Relaxed structures from a DFT study of the ligand transfer O* + NbF5 → O-NbF4* + F*, which hands F to a top Al atom (originally bonded to 3 O) on bare amorphous Al2O3

They can include metastable forms and reference structures, such as a clean host or a free molecule. Learned potentials proposed many of the starting structures, and made any amorphous part.

A slab (Al36F5H6NbO57), relaxed in r2SCAN+rVV10 with the first 52 atoms held:
105
Lattice="10.3634 0 0 -0.0736 10.699 0 0 0 27.5" pbc="T T F"
H 0.559 4.656 6
H 9.607 0.713 6.199
H 5.632 10.403 6.731
O 0.467 5.129 6.829
O 9.748 10.666 6.761
H 9.216 6.821 7.071
O 5.081 10.394 7.52
H 5.85 3.325 7.611
H 1.074 0.032 7.696
O 8.667 6.339 7.703
O 9.895 2.857 7.856
O 7.309 9.059 7.923
O 7.394 1.112 8.008
O 5.21 2.731 8.013
O 2.407 3.369 8.13
Al 9.449 4.684 8.081
Al 1.776 5.05 8.104
O 2.843 6.349 8.106
Al 8.641 10.293 8.097
O 1.708 0.529 8.281
Al 1.059 2.227 8.485
Al 5.694 1.061 8.626
O 7.882 4.029 8.639
O 9.609 8.793 8.656
Al 8.473 2.212 8.85
Al 5.698 9.097 8.78
Al 8.071 7.672 8.858
O 3.776 9.044 9.201
Al 3.864 3.176 9.336
O 0.419 4.942 9.326
O 9.387 0.712 9.424
Al 3.141 7.388 9.432
O 4.031 1.361 9.509
O 6.329 7.542 9.528
Al 2.936 10.63 9.5
O 5.972 10.427 9.972
Al 6.879 4.149 10.114
O 0.801 2.328 10.245
O 5.134 4.168 10.174
Al 10.305 8.272 10.16
O 1.593 7.613 10.329
O 9.011 7.104 10.36
O 7.605 2.534 10.503
O 2.728 4.054 10.619
Al 0.226 0.58 10.739
O 4.096 6.629 10.674
Al 0.954 4.024 10.781
O 1.936 10.629 10.955
O 7.274 5.504 11.122
Al 5.875 6.843 11.183
O 9.971 9.604 11.252
Al 4.009 4.947 11.604
Al 5.865 10.126 11.677
Al 8.914 6.043 11.803
O 10.164 4.676 11.926
Al 8.102 1.845 12.002
Al 1.834 7.17 12.055
O 9.78 1.388 12.176
O 6.267 8.407 12.162
O 7.268 0.362 12.438
O 0.081 7.293 12.508
O 2.456 5.622 12.635
O 5.209 5.948 12.629
O 4.383 10.554 12.563
O 4.523 3.445 12.675
Al 2.475 10.383 12.717
O 2.517 8.517 12.943
Al 10.109 8.985 12.924
O 2.226 1.482 13.316
O 7.553 2.758 13.471
O 8.565 5.626 13.61
O 0.749 10.274 13.556
Al 0.424 1.326 13.676
Al 10.113 4.744 13.723
Al 3.442 2.603 13.833
Al 5.866 3.233 13.83
Al 6.895 8.384 13.833
O 8.554 9.017 13.765
Al 7.89 10.636 14.056
O 10.33 3.044 14.159
Al 4.868 0.048 14.342
Al 5.154 6.085 14.346
Al 2.477 5.386 14.415
O 4.966 1.8 14.513
O 6.356 9.941 14.607
O 9.08 0.979 14.842
O 6.036 4.636 14.832
O 0.801 5.591 14.827
O 6.524 7.073 14.831
Al 2.704 8.376 14.769
Al 8.748 2.697 14.871
O 3.001 3.862 14.874
O 3.578 6.73 14.887
O 3.473 9.896 14.972
Al 7.598 5.604 15.265
O 1.202 8.155 15.555
O 8.447 4.034 15.875
Al 0.309 6.813 16.027
O 8.967 6.464 16.2
F 6.995 5.603 17.076
F 0.556 6.103 17.583
Nb 8.891 5.066 17.717
F 10.204 3.753 17.814
F 7.808 3.874 18.634
F 8.841 6.237 19.14

A slab (Al36F5H6NbO57), relaxed in r2SCAN+rVV10 with the first 52 atoms held:
105
Lattice="10.3634 0 0 -0.0736 10.699 0 0 0 27.5" pbc="T T F"
H 0.559 4.656 6
H 9.607 0.713 6.199
H 5.632 10.403 6.731
O 0.467 5.129 6.829
O 9.748 10.666 6.761
H 9.216 6.821 7.071
O 5.081 10.394 7.52
H 5.85 3.325 7.611
H 1.074 0.032 7.696
O 8.667 6.339 7.703
O 9.895 2.857 7.856
O 7.309 9.059 7.923
O 7.394 1.112 8.008
O 5.21 2.731 8.013
O 2.407 3.369 8.13
Al 9.449 4.684 8.081
Al 1.776 5.05 8.104
O 2.843 6.349 8.106
Al 8.641 10.293 8.097
O 1.708 0.529 8.281
Al 1.059 2.227 8.485
Al 5.694 1.061 8.626
O 7.882 4.029 8.639
O 9.609 8.793 8.656
Al 8.473 2.212 8.85
Al 5.698 9.097 8.78
Al 8.071 7.672 8.858
O 3.776 9.044 9.201
Al 3.864 3.176 9.336
O 0.419 4.942 9.326
O 9.387 0.712 9.424
Al 3.141 7.388 9.432
O 4.031 1.361 9.509
O 6.329 7.542 9.528
Al 2.936 10.63 9.5
O 5.972 10.427 9.972
Al 6.879 4.149 10.114
O 0.801 2.328 10.245
O 5.134 4.168 10.174
Al 10.305 8.272 10.16
O 1.593 7.613 10.329
O 9.011 7.104 10.36
O 7.605 2.534 10.503
O 2.728 4.054 10.619
Al 0.226 0.58 10.739
O 4.096 6.629 10.674
Al 0.954 4.024 10.781
O 1.936 10.629 10.955
O 7.274 5.504 11.122
Al 5.875 6.843 11.183
O 9.971 9.604 11.252
Al 4.009 4.947 11.604
Al 5.9 10.108 11.676
Al 8.938 6.046 11.797
Al 8.111 1.832 11.994
O 10.145 4.631 12.009
Al 1.837 7.178 12.052
O 6.306 8.39 12.143
O 9.788 1.367 12.18
O 7.259 0.373 12.475
O 0.113 7.344 12.508
O 4.409 10.532 12.538
O 2.455 5.626 12.62
O 5.205 5.951 12.638
O 4.569 3.463 12.669
Al 2.533 10.355 12.693
O 2.56 8.512 12.93
Al 10.101 9.023 12.929
O 2.348 1.483 13.214
O 7.607 2.81 13.41
Al 0.601 1.375 13.529
O 8.519 5.854 13.543
O 0.775 10.311 13.555
Al 3.505 2.617 13.816
Al 5.926 3.236 13.796
Al 6.925 8.326 13.814
O 8.555 9.056 13.785
Al 9.897 4.669 13.897
Al 7.802 10.629 14.136
O 0.016 2.895 14.185
Al 4.872 0.036 14.315
Al 2.41 5.37 14.382
Al 5.121 6.047 14.354
O 5.017 1.795 14.486
O 6.292 9.845 14.589
Al 2.74 8.371 14.747
O 2.982 3.856 14.845
Al 8.753 2.648 14.876
O 6.064 4.617 14.852
O 0.736 5.573 14.85
O 3.544 6.693 14.89
O 6.457 7.067 14.861
O 3.444 9.929 14.94
O 8.683 0.984 15.171
Al 7.617 5.638 15.178
O 8.747 4.27 15.427
O 1.249 8.158 15.546
Al 0.267 6.867 15.94
O 8.844 7.017 16.008
F 7.174 5.641 17.049
F 0.151 6.417 17.629
Nb 8.383 7.051 17.864
F 6.792 7.937 18.138
F 9.258 8.619 18.31
F 8.583 5.925 19.306

A slab (Al36F5H6NbO57), relaxed in r2SCAN+rVV10 with the first 52 atoms held:
105
Lattice="10.3634 0 0 -0.0736 10.699 0 0 0 27.5" pbc="T T F"
H 0.559 4.656 6
H 9.607 0.713 6.199
H 5.632 10.403 6.731
O 0.467 5.129 6.829
O 9.748 10.666 6.761
H 9.216 6.821 7.071
O 5.081 10.394 7.52
H 5.85 3.325 7.611
H 1.074 0.032 7.696
O 8.667 6.339 7.703
O 9.895 2.857 7.856
O 7.309 9.059 7.923
O 7.394 1.112 8.008
O 5.21 2.731 8.013
O 2.407 3.369 8.13
Al 9.449 4.684 8.081
Al 1.776 5.05 8.104
O 2.843 6.349 8.106
Al 8.641 10.293 8.097
O 1.708 0.529 8.281
Al 1.059 2.227 8.485
Al 5.694 1.061 8.626
O 7.882 4.029 8.639
O 9.609 8.793 8.656
Al 8.473 2.212 8.85
Al 5.698 9.097 8.78
Al 8.071 7.672 8.858
O 3.776 9.044 9.201
Al 3.864 3.176 9.336
O 0.419 4.942 9.326
O 9.387 0.712 9.424
Al 3.141 7.388 9.432
O 4.031 1.361 9.509
O 6.329 7.542 9.528
Al 2.936 10.63 9.5
O 5.972 10.427 9.972
Al 6.879 4.149 10.114
O 0.801 2.328 10.245
O 5.134 4.168 10.174
Al 10.305 8.272 10.16
O 1.593 7.613 10.329
O 9.011 7.104 10.36
O 7.605 2.534 10.503
O 2.728 4.054 10.619
Al 0.226 0.58 10.739
O 4.096 6.629 10.674
Al 0.954 4.024 10.781
O 1.936 10.629 10.955
O 7.274 5.504 11.122
Al 5.875 6.843 11.183
O 9.971 9.604 11.252
Al 4.009 4.947 11.604
Al 5.866 10.125 11.677
Al 8.914 6.043 11.803
O 10.164 4.676 11.926
Al 8.102 1.845 12.002
Al 1.834 7.17 12.055
O 9.78 1.389 12.176
O 6.268 8.407 12.161
O 7.268 0.362 12.438
O 0.081 7.293 12.508
O 2.456 5.622 12.635
O 5.209 5.949 12.63
O 4.384 10.555 12.562
O 4.524 3.445 12.675
Al 2.476 10.383 12.717
O 2.517 8.517 12.942
Al 10.11 8.985 12.924
O 2.226 1.483 13.315
O 7.553 2.759 13.47
O 8.565 5.627 13.61
O 0.75 10.274 13.555
Al 0.425 1.327 13.675
Al 10.112 4.744 13.724
Al 3.443 2.603 13.833
Al 5.867 3.234 13.83
Al 6.895 8.383 13.833
O 8.554 9.017 13.765
Al 7.889 10.636 14.057
O 10.331 3.044 14.159
Al 4.868 0.049 14.341
Al 5.154 6.085 14.346
Al 2.477 5.386 14.415
O 4.967 1.8 14.513
O 6.356 9.941 14.607
O 9.079 0.979 14.843
O 6.035 4.637 14.832
O 0.801 5.591 14.828
O 6.524 7.073 14.831
Al 2.704 8.377 14.767
Al 8.748 2.696 14.871
O 3.002 3.863 14.874
O 3.578 6.731 14.887
O 3.471 9.899 14.969
Al 7.597 5.603 15.264
O 1.2 8.157 15.549
O 8.447 4.034 15.873
Al 0.31 6.815 16.027
O 8.968 6.463 16.201
F 6.997 5.602 17.077
F 0.558 6.112 17.585
Nb 8.895 5.066 17.714
F 10.216 3.76 17.804
F 7.816 3.864 18.624
F 8.84 6.229 19.143

A slab (Al36F5H6NbO57), relaxed in r2SCAN+rVV10 with the first 52 atoms held:
105
Lattice="10.3634 0 0 -0.0736 10.699 0 0 0 27.5" pbc="T T F"
H 0.559 4.656 6
H 9.607 0.713 6.199
H 5.632 10.403 6.731
O 0.467 5.129 6.829
O 9.748 10.666 6.761
H 9.216 6.821 7.071
O 5.081 10.394 7.52
H 5.85 3.325 7.611
H 1.074 0.032 7.696
O 8.667 6.339 7.703
O 9.895 2.857 7.856
O 7.309 9.059 7.923
O 7.394 1.112 8.008
O 5.21 2.731 8.013
O 2.407 3.369 8.13
Al 9.449 4.684 8.081
Al 1.776 5.05 8.104
O 2.843 6.349 8.106
Al 8.641 10.293 8.097
O 1.708 0.529 8.281
Al 1.059 2.227 8.485
Al 5.694 1.061 8.626
O 7.882 4.029 8.639
O 9.609 8.793 8.656
Al 8.473 2.212 8.85
Al 5.698 9.097 8.78
Al 8.071 7.672 8.858
O 3.776 9.044 9.201
Al 3.864 3.176 9.336
O 0.419 4.942 9.326
O 9.387 0.712 9.424
Al 3.141 7.388 9.432
O 4.031 1.361 9.509
O 6.329 7.542 9.528
Al 2.936 10.63 9.5
O 5.972 10.427 9.972
Al 6.879 4.149 10.114
O 0.801 2.328 10.245
O 5.134 4.168 10.174
Al 10.305 8.272 10.16
O 1.593 7.613 10.329
O 9.011 7.104 10.36
O 7.605 2.534 10.503
O 2.728 4.054 10.619
Al 0.226 0.58 10.739
O 4.096 6.629 10.674
Al 0.954 4.024 10.781
O 1.936 10.629 10.955
O 7.274 5.504 11.122
Al 5.875 6.843 11.183
O 9.971 9.604 11.252
Al 4.009 4.947 11.604
Al 5.837 10.15 11.691
Al 8.936 6.039 11.771
O 10.145 4.635 11.928
Al 8.092 1.862 12.025
Al 1.821 7.181 12.058
O 9.773 1.391 12.161
O 6.237 8.417 12.15
O 7.224 0.388 12.489
O 0.063 7.303 12.494
O 2.436 5.625 12.621
O 5.208 5.961 12.642
O 4.344 10.534 12.595
O 4.526 3.48 12.75
Al 2.434 10.38 12.712
Al 10.051 8.991 12.913
O 2.518 8.499 12.972
O 2.16 1.476 13.322
O 7.554 2.832 13.435
O 0.746 10.226 13.549
O 8.574 5.656 13.553
Al 0.341 1.282 13.713
Al 10.033 4.609 13.715
Al 3.38 2.605 13.824
Al 6.834 8.387 13.821
O 8.5 8.998 13.771
Al 5.862 3.148 13.95
Al 7.83 10.635 14.123
O 10.209 2.981 14.271
Al 4.81 0.023 14.389
Al 2.399 5.377 14.39
Al 5.101 6.051 14.354
O 4.838 1.77 14.528
O 6.299 9.904 14.63
O 9.177 0.879 14.769
O 0.694 5.584 14.754
O 6.497 7.049 14.825
Al 2.661 8.356 14.792
O 2.894 3.853 14.875
O 6.049 4.639 14.897
O 3.526 6.689 14.907
Al 8.567 2.566 15.024
Al 7.617 5.611 15.034
O 3.46 9.84 15.066
O 1.165 8.102 15.613
F 7.146 1.964 15.797
O 8.53 4.191 15.851
Al 0.187 6.787 15.931
O 8.784 6.559 16.262
F 0.446 5.835 17.409
Nb 8.824 5.113 17.636
F 6.985 5.057 17.858
F 9.609 3.528 18.173
F 8.942 6.05 19.237

A slab (Al36F5H6NbO57), relaxed in r2SCAN+rVV10 with the first 52 atoms held:
105
Lattice="10.3634 0 0 -0.0736 10.699 0 0 0 27.5" pbc="T T F"
H 0.559 4.656 6
H 9.607 0.713 6.199
H 5.632 10.403 6.731
O 0.467 5.129 6.829
O 9.748 10.666 6.761
H 9.216 6.821 7.071
O 5.081 10.394 7.52
H 5.85 3.325 7.611
H 1.074 0.032 7.696
O 8.667 6.339 7.703
O 9.895 2.857 7.856
O 7.309 9.059 7.923
O 7.394 1.112 8.008
O 5.21 2.731 8.013
O 2.407 3.369 8.13
Al 9.449 4.684 8.081
Al 1.776 5.05 8.104
O 2.843 6.349 8.106
Al 8.641 10.293 8.097
O 1.708 0.529 8.281
Al 1.059 2.227 8.485
Al 5.694 1.061 8.626
O 7.882 4.029 8.639
O 9.609 8.793 8.656
Al 8.473 2.212 8.85
Al 5.698 9.097 8.78
Al 8.071 7.672 8.858
O 3.776 9.044 9.201
Al 3.864 3.176 9.336
O 0.419 4.942 9.326
O 9.387 0.712 9.424
Al 3.141 7.388 9.432
O 4.031 1.361 9.509
O 6.329 7.542 9.528
Al 2.936 10.63 9.5
O 5.972 10.427 9.972
Al 6.879 4.149 10.114
O 0.801 2.328 10.245
O 5.134 4.168 10.174
Al 10.305 8.272 10.16
O 1.593 7.613 10.329
O 9.011 7.104 10.36
O 7.605 2.534 10.503
O 2.728 4.054 10.619
Al 0.226 0.58 10.739
O 4.096 6.629 10.674
Al 0.954 4.024 10.781
O 1.936 10.629 10.955
O 7.274 5.504 11.122
Al 5.875 6.843 11.183
O 9.971 9.604 11.252
Al 4.009 4.947 11.604
Al 5.87 10.118 11.692
Al 8.934 6.02 11.758
Al 8.145 1.837 12.001
O 10.177 4.682 11.981
Al 1.858 7.155 12.044
O 9.81 1.314 12.244
O 6.279 8.404 12.164
O 7.218 0.402 12.462
O 0.161 7.368 12.501
O 2.495 5.62 12.639
O 5.223 5.944 12.644
Al 2.475 10.365 12.636
O 4.371 10.481 12.638
O 4.566 3.465 12.714
O 2.655 8.481 12.926
Al 10.064 9.007 12.894
O 2.34 1.411 13.267
O 7.583 2.808 13.413
O 8.555 5.895 13.479
O 0.824 10.191 13.52
Al 0.563 1.289 13.801
Al 3.476 2.593 13.824
Al 6.931 8.36 13.836
O 8.538 9.097 13.753
Al 5.923 3.256 13.867
Al 9.985 4.78 13.901
O 0.065 3.008 14.105
Al 7.814 10.676 14.095
Al 4.851 0.045 14.388
Al 2.438 5.328 14.41
Al 5.216 6.008 14.368
O 4.99 1.788 14.537
O 6.301 9.899 14.62
Al 2.855 8.22 14.652
Al 8.81 2.741 14.795
O 0.811 5.787 14.804
O 2.949 3.806 14.877
O 6.134 4.627 14.932
O 3.608 6.639 14.908
O 6.483 7.095 14.876
O 8.904 1.027 14.958
Al 7.861 5.855 15.165
O 3.455 9.819 15.177
O 8.788 4.333 15.408
F 1.146 0.894 15.578
O 1.402 8.396 15.695
O 8.922 6.969 16.005
Al 0.245 6.892 16.134
Nb 1.904 10.089 16.675
F 3.106 0.786 17.158
F 1.016 6.477 17.539
F 0.31 10.153 17.588
F 2.738 9.099 17.979

A slab (Al36F5H6NbO57), relaxed in r2SCAN+rVV10 with the first 52 atoms held:
105
Lattice="10.3634 0 0 -0.0736 10.699 0 0 0 27.5" pbc="T T F"
H 0.559 4.656 6
H 9.607 0.713 6.199
H 5.632 10.403 6.731
O 0.467 5.129 6.829
O 9.748 10.666 6.761
H 9.216 6.821 7.071
O 5.081 10.394 7.52
H 5.85 3.325 7.611
H 1.074 0.032 7.696
O 8.667 6.339 7.703
O 9.895 2.857 7.856
O 7.309 9.059 7.923
O 7.394 1.112 8.008
O 5.21 2.731 8.013
O 2.407 3.369 8.13
Al 9.449 4.684 8.081
Al 1.776 5.05 8.104
O 2.843 6.349 8.106
Al 8.641 10.293 8.097
O 1.708 0.529 8.281
Al 1.059 2.227 8.485
Al 5.694 1.061 8.626
O 7.882 4.029 8.639
O 9.609 8.793 8.656
Al 8.473 2.212 8.85
Al 5.698 9.097 8.78
Al 8.071 7.672 8.858
O 3.776 9.044 9.201
Al 3.864 3.176 9.336
O 0.419 4.942 9.326
O 9.387 0.712 9.424
Al 3.141 7.388 9.432
O 4.031 1.361 9.509
O 6.329 7.542 9.528
Al 2.936 10.63 9.5
O 5.972 10.427 9.972
Al 6.879 4.149 10.114
O 0.801 2.328 10.245
O 5.134 4.168 10.174
Al 10.305 8.272 10.16
O 1.593 7.613 10.329
O 9.011 7.104 10.36
O 7.605 2.534 10.503
O 2.728 4.054 10.619
Al 0.226 0.58 10.739
O 4.096 6.629 10.674
Al 0.954 4.024 10.781
O 1.936 10.629 10.955
O 7.274 5.504 11.122
Al 5.875 6.843 11.183
O 9.971 9.604 11.252
Al 4.009 4.947 11.604
Al 5.852 10.142 11.673
Al 8.957 6.047 11.778
Al 8.118 1.87 12.025
O 10.152 4.637 11.999
Al 1.851 7.171 12.054
O 6.235 8.413 12.14
O 9.787 1.384 12.171
O 7.252 0.387 12.435
O 0.106 7.294 12.473
O 2.465 5.615 12.618
O 5.22 5.927 12.628
O 4.372 10.549 12.568
O 4.544 3.41 12.653
Al 2.463 10.369 12.712
Al 10.1 8.962 12.911
O 2.523 8.509 12.966
O 2.216 1.45 13.318
O 7.58 2.753 13.547
O 8.54 5.831 13.539
O 0.754 10.23 13.56
Al 0.4 1.286 13.693
O 8.53 8.977 13.727
Al 3.435 2.577 13.801
Al 5.861 3.172 13.822
Al 6.868 8.372 13.792
Al 10.006 4.714 13.868
Al 7.889 10.604 14.026
O 10.337 2.974 14.234
Al 4.862 0.027 14.346
Al 5.077 6.061 14.333
Al 2.443 5.362 14.39
O 4.954 1.777 14.517
O 6.354 9.919 14.591
O 9.13 0.89 14.78
O 3.045 3.863 14.828
O 6.023 4.604 14.817
O 3.544 6.726 14.847
O 6.468 7.066 14.804
Al 2.684 8.385 14.8
O 0.786 5.617 14.865
Al 8.754 2.6 15.028
Al 7.504 5.595 14.988
O 3.485 9.885 15.009
O 8.822 4.418 15.448
O 1.266 8.126 15.726
Al 0.947 6.6 16.385
F 8.078 2.561 16.666
F 7.377 5.721 16.815
F 2.209 5.855 17.174
Nb 8.988 4.562 17.448
O 9.914 6.088 17.407
F 0.04 3.384 17.596
F 8.071 4.391 19.038

A slab (Al36F5H6NbO57), relaxed in r2SCAN+rVV10 with the first 52 atoms held:
105
Lattice="10.3634 0 0 -0.0736 10.699 0 0 0 27.5" pbc="T T F"
H 0.559 4.656 6
H 9.607 0.713 6.199
H 5.632 10.403 6.731
O 0.467 5.129 6.829
O 9.748 10.666 6.761
H 9.216 6.821 7.071
O 5.081 10.394 7.52
H 5.85 3.325 7.611
H 1.074 0.032 7.696
O 8.667 6.339 7.703
O 9.895 2.857 7.856
O 7.309 9.059 7.923
O 7.394 1.112 8.008
O 5.21 2.731 8.013
O 2.407 3.369 8.13
Al 9.449 4.684 8.081
Al 1.776 5.05 8.104
O 2.843 6.349 8.106
Al 8.641 10.293 8.097
O 1.708 0.529 8.281
Al 1.059 2.227 8.485
Al 5.694 1.061 8.626
O 7.882 4.029 8.639
O 9.609 8.793 8.656
Al 8.473 2.212 8.85
Al 5.698 9.097 8.78
Al 8.071 7.672 8.858
O 3.776 9.044 9.201
Al 3.864 3.176 9.336
O 0.419 4.942 9.326
O 9.387 0.712 9.424
Al 3.141 7.388 9.432
O 4.031 1.361 9.509
O 6.329 7.542 9.528
Al 2.936 10.63 9.5
O 5.972 10.427 9.972
Al 6.879 4.149 10.114
O 0.801 2.328 10.245
O 5.134 4.168 10.174
Al 10.305 8.272 10.16
O 1.593 7.613 10.329
O 9.011 7.104 10.36
O 7.605 2.534 10.503
O 2.728 4.054 10.619
Al 0.226 0.58 10.739
O 4.096 6.629 10.674
Al 0.954 4.024 10.781
O 1.936 10.629 10.955
O 7.274 5.504 11.122
Al 5.875 6.843 11.183
O 9.971 9.604 11.252
Al 4.009 4.947 11.604
Al 5.871 10.13 11.677
Al 8.933 6.055 11.791
O 10.148 4.651 11.921
Al 8.098 1.852 11.999
Al 1.833 7.151 12.023
O 9.778 1.436 12.165
O 6.268 8.409 12.162
O 7.272 0.368 12.437
O 0.074 7.235 12.46
O 2.446 5.614 12.649
O 5.194 5.969 12.643
O 4.388 10.574 12.561
O 4.536 3.457 12.675
Al 2.481 10.439 12.673
O 2.512 8.553 12.834
Al 10.234 8.916 13.073
O 2.236 1.562 13.277
O 7.547 2.783 13.462
O 0.782 10.365 13.502
Al 0.44 1.384 13.634
O 8.577 5.624 13.63
Al 10.135 4.752 13.704
Al 3.456 2.636 13.841
Al 5.866 3.243 13.833
Al 6.912 8.383 13.823
O 8.577 9.003 13.776
Al 7.906 10.622 14.039
O 10.317 3.064 14.19
Al 4.854 0.042 14.341
Al 2.46 5.4 14.436
Al 5.119 6.117 14.358
O 4.964 1.802 14.521
Al 2.607 8.411 14.636
O 6.353 9.937 14.592
O 9.056 0.986 14.846
O 6.018 4.66 14.829
O 6.527 7.077 14.837
Al 8.725 2.696 14.862
O 3.058 3.904 14.895
O 0.787 5.566 14.86
O 3.516 6.795 14.875
O 0.877 8.218 14.931
O 3.424 9.892 14.944
Al 7.589 5.595 15.214
O 8.357 3.991 15.916
Al 0.275 6.921 15.905
O 8.979 6.408 16.266
F 6.889 5.611 17.109
F 1.086 6.876 17.353
F 0.024 4.274 17.71
Nb 8.707 5.037 17.719
F 7.835 3.665 18.609
F 8.859 6.207 19.133
